Relaxed surfaces of TbY3As4Au2 (P63/mmc)

Miller indices refer to the conventional cell with roughly a = 4.2 Å, c = 28.5 Å. A slab's termination, or an adsorbate's site, needn't be the most stable one. Unless it was free, the lattice is the bulk crystal's, which may come from another functional.

A (10-10) slab (24 As, 12 Au, 6 Tb and 18 Y atoms), relaxed in r2SCAN with the first 34 atoms held:
60
Lattice="4.2627 0 0 0 29.2639 0 0 0 30.1464" pbc="T T F"
As 0 1.646 12.612
Au 0 5.788 12.612
Au 0 8.844 12.612
As 0 12.986 12.612
Y 0 17.888 12.612
Y 0 21.948 12.612
Y 0 26.008 12.612
Y 2.131 3.256 13.843
Y 2.131 7.316 13.843
Y 2.131 11.376 13.843
As 2.131 16.278 13.843
Au 2.131 20.42 13.843
Au 2.131 23.476 13.843
As 2.131 27.618 13.843
Tb 0 0 15.073
As 0 4.946 15.073
As 0 9.686 15.073
Tb 0 14.632 15.073
As 0 19.578 15.073
As 0 24.318 15.073
As 2.131 1.646 16.304
Au 2.131 5.788 16.304
Au 2.131 8.844 16.304
As 2.131 12.986 16.304
Y 2.131 17.888 16.304
Y 2.131 21.948 16.304
Y 2.131 26.008 16.304
Y 0 3.256 17.534
Y 0 7.316 17.534
Y 0 11.376 17.534
As 0 16.278 17.534
Au 0 20.42 17.534
Au 0 23.476 17.534
As 0 27.618 17.534
As 0 19.741 7.641
As 0 24.155 7.641
Y 2.131 21.948 8.23
Y 2.131 18.154 9.053
Y 2.131 25.742 9.053
Au 0 20.494 10.067
Au 0 23.402 10.067
As 0 16.306 10.194
As 0 27.59 10.194
As 2.131 19.755 11.398
As 2.131 24.141 11.398
Tb 2.131 14.74 11.488
Tb 2.131 29.156 11.488
Tb 2.131 0.108 18.658
As 2.131 5.123 18.749
As 2.131 9.509 18.749
Tb 2.131 14.524 18.658
As 0 1.674 19.953
As 0 12.958 19.953
Au 0 5.862 20.079
Au 0 8.77 20.079
Y 2.131 3.522 21.094
Y 2.131 11.11 21.094
Y 2.131 7.316 21.917
As 0 5.109 22.505
As 0 9.523 22.505

A (10-13) slab (24 As, 12 Au, 6 Tb and 18 Y atoms), relaxed in r2SCAN with the first 31 atoms held:
60
Lattice="4.2627 0 0 2.1314 31.2894 0 0 0 29.2393" pbc="T T F"
Au 2.131 16.921 12.065
Y 4.263 7.155 12.316
Au 4.263 1.058 12.64
As 2.131 5.139 12.869
As 4.263 15.698 12.918
Y 4.263 22.582 12.892
Tb 2.131 26.063 12.893
Y 4.263 29.544 12.895
Au 2.131 19.778 13.146
Y 2.131 13.681 13.47
Au 4.263 3.916 13.722
As 4.263 11.739 14.051
Y 2.131 2.051 14.332
Tb 2.131 9.765 14.62
As 4.263 20.13 14.595
As 2.131 23.653 14.613
As 4.263 27.166 14.627
As 2.131 30.689 14.644
Y 2.131 17.478 14.907
As 4.263 7.79 15.188
Au 4.263 15.614 15.518
Y 2.131 5.849 15.769
Au 4.263 31.041 16.093
As 4.263 3.832 16.322
Y 2.131 21.276 16.344
Tb 4.263 24.756 16.346
Y 2.131 28.237 16.348
As 2.131 14.391 16.37
Au 4.263 18.472 16.599
Y 4.263 12.374 16.923
Au 2.131 2.609 17.174
As 4.263 22.617 7.489
Y 2.131 20.594 7.978
As 2.131 26.611 8.019
Au 4.263 18.544 8.216
Y 2.131 24.129 9.079
As 2.131 16.978 9.421
Tb 4.263 27.391 9.63
Au 4.263 21.837 9.883
Y 4.263 14.979 10.194
As 2.131 12.966 10.609
Y 4.263 18.776 11.04
As 2.131 21.198 11.055
As 4.263 24.912 11.181
Tb 4.263 11.057 11.336
As 2.131 28.577 11.314
As 2.131 9.036 11.726
As 2.131 10.483 17.524
Tb 4.263 8.463 17.904
Y 4.263 0.786 18.053
As 2.131 25.742 18.077
As 4.263 29.46 18.106
As 2.131 6.53 18.646
Y 4.263 4.518 19.049
Au 2.131 29.338 19.449
Y 4.263 26.934 19.713
As 2.131 2.436 19.819
Au 4.263 0.82 20.946
Y 4.263 30.114 21.431
As 2.131 27.979 21.618

A (10-12) slab (24 As, 12 Au, 6 Tb and 18 Y atoms), relaxed in r2SCAN with the first 36 atoms held:
60
Lattice="4.2627 0 0 0 30.1809 0 0 0 30.8909" pbc="T T F"
Au 2.131 18.295 12.089
Y 0 24.014 12.263
As 2.131 10.485 12.657
Au 2.131 21.257 12.836
As 2.131 2.087 13.076
As 0 17.177 13.076
Y 0 8.622 13.456
As 0 28.766 13.462
As 2.131 25.274 13.85
Y 2.131 15.237 13.856
As 2.131 6.682 14.235
As 0 21.773 14.235
Au 0 2.602 14.475
As 0 13.375 14.655
Y 2.131 19.174 14.849
Y 2.131 30.027 15.049
Au 0 5.565 15.223
Tb 2.131 11.478 15.445
Tb 0 26.569 15.445
Au 0 17.392 15.668
Y 2.131 23.111 15.842
Y 2.131 3.782 16.042
As 0 9.582 16.236
Au 0 20.354 16.416
As 0 1.184 16.655
As 2.131 16.274 16.655
Y 2.131 7.719 17.035
As 2.131 27.863 17.041
Y 0 14.334 17.435
As 0 24.371 17.429
As 0 5.779 17.815
As 2.131 20.87 17.815
Au 2.131 1.699 18.055
As 2.131 12.472 18.234
Y 0 29.123 18.628
Au 2.131 4.662 18.802
Y 2.131 21.05 7.908
Au 0 19.243 8.28
Au 0 22.93 8.646
Y 2.131 24.933 9.056
As 2.131 18.066 9.437
As 0 26.256 10.338
Y 0 16.129 10.48
As 2.131 22.451 10.482
As 2.131 14.217 11.072
Y 0 20.094 11.063
Tb 0 12.392 12.042
Tb 2.131 27.467 12.103
Tb 0 10.564 18.849
Tb 2.131 25.67 18.788
Y 0 2.862 19.828
As 2.131 8.739 19.819
As 2.131 0.506 20.409
Y 0 6.827 20.411
As 0 26.881 20.553
As 2.131 4.89 21.454
Y 2.131 28.204 21.835
Au 0 0.026 22.245
Au 0 3.713 22.611
Y 2.131 1.906 22.983

A (11-20) slab (40 As, 20 Au, 10 Tb and 30 Y atoms), relaxed in r2SCAN with the first 20 atoms held:
100
Lattice="7.3832 0 0 0 29.2639 0 0 0 23.9054" pbc="T T F"
Tb 0 0 11.953
As 2.461 1.646 11.953
Y 4.922 3.256 11.953
As 0 4.946 11.953
Au 2.461 5.788 11.953
Y 4.922 7.316 11.953
Au 2.461 8.844 11.953
As 0 9.686 11.953
Y 4.922 11.376 11.953
As 2.461 12.986 11.953
Tb 0 14.632 11.953
As 4.922 16.278 11.953
Y 2.461 17.888 11.953
As 0 19.578 11.953
Au 4.922 20.42 11.953
Y 2.461 21.948 11.953
Au 4.922 23.476 11.953
As 0 24.318 11.953
Y 2.461 26.008 11.953
As 4.922 27.618 11.953
Au 1.863 5.975 7.087
Au 1.863 8.657 7.087
Au 5.52 20.607 7.087
Au 5.52 23.289 7.087
As 6.899 4.956 7.386
As 6.899 9.676 7.386
As 0.484 19.588 7.386
As 0.484 24.308 7.386
Y 4.924 7.316 7.691
Y 2.459 21.948 7.691
As 2.365 1.648 7.791
As 2.365 12.984 7.791
As 5.018 16.28 7.791
As 5.018 27.616 7.791
Tb 0 0 8.038
Y 4.666 3.286 8.01
Y 4.666 11.345 8.01
Tb 0 14.632 8.038
Y 2.717 17.918 8.01
Y 2.717 25.977 8.01
Y 1.436 7.316 9.583
Y 5.947 21.948 9.583
As 3.637 5.198 9.727
As 3.637 9.434 9.727
As 3.746 19.83 9.727
As 3.746 24.066 9.727
Tb 3.692 0 9.834
Y 1.172 3.352 9.756
Au 6.313 5.818 9.788
Au 6.313 8.814 9.788
Y 1.172 11.28 9.756
Tb 3.692 14.632 9.834
Y 6.211 17.984 9.756
Au 1.07 20.45 9.788
Au 1.07 23.446 9.788
Y 6.211 25.912 9.756
As 6.122 1.681 9.872
As 6.122 12.95 9.872
As 1.261 16.313 9.872
As 1.261 27.582 9.872
As 6.122 1.681 14.034
As 6.122 12.95 14.034
As 1.261 16.313 14.034
As 1.261 27.582 14.034
Tb 3.692 0 14.072
Y 1.172 3.352 14.149
Au 6.313 5.818 14.117
Au 6.313 8.814 14.117
Y 1.172 11.28 14.149
Tb 3.692 14.632 14.072
Y 6.211 17.984 14.149
Au 1.07 20.45 14.117
Au 1.07 23.446 14.117
Y 6.211 25.912 14.149
As 3.637 5.198 14.179
As 3.637 9.434 14.179
As 3.746 19.83 14.179
As 3.746 24.066 14.179
Y 1.436 7.316 14.322
Y 5.947 21.948 14.322
Tb 0 0 15.868
Y 4.666 3.286 15.895
Y 4.666 11.345 15.895
Tb 0 14.632 15.868
Y 2.717 17.918 15.895
Y 2.717 25.977 15.895
As 2.365 1.648 16.114
As 2.365 12.984 16.114
As 5.018 16.28 16.114
As 5.018 27.616 16.114
Y 4.924 7.316 16.215
Y 2.459 21.948 16.215
As 6.899 4.956 16.52
As 6.899 9.676 16.52
As 0.484 19.588 16.52
As 0.484 24.308 16.52
Au 1.863 5.975 16.818
Au 1.863 8.657 16.818
Au 5.52 20.607 16.818
Au 5.52 23.289 16.818
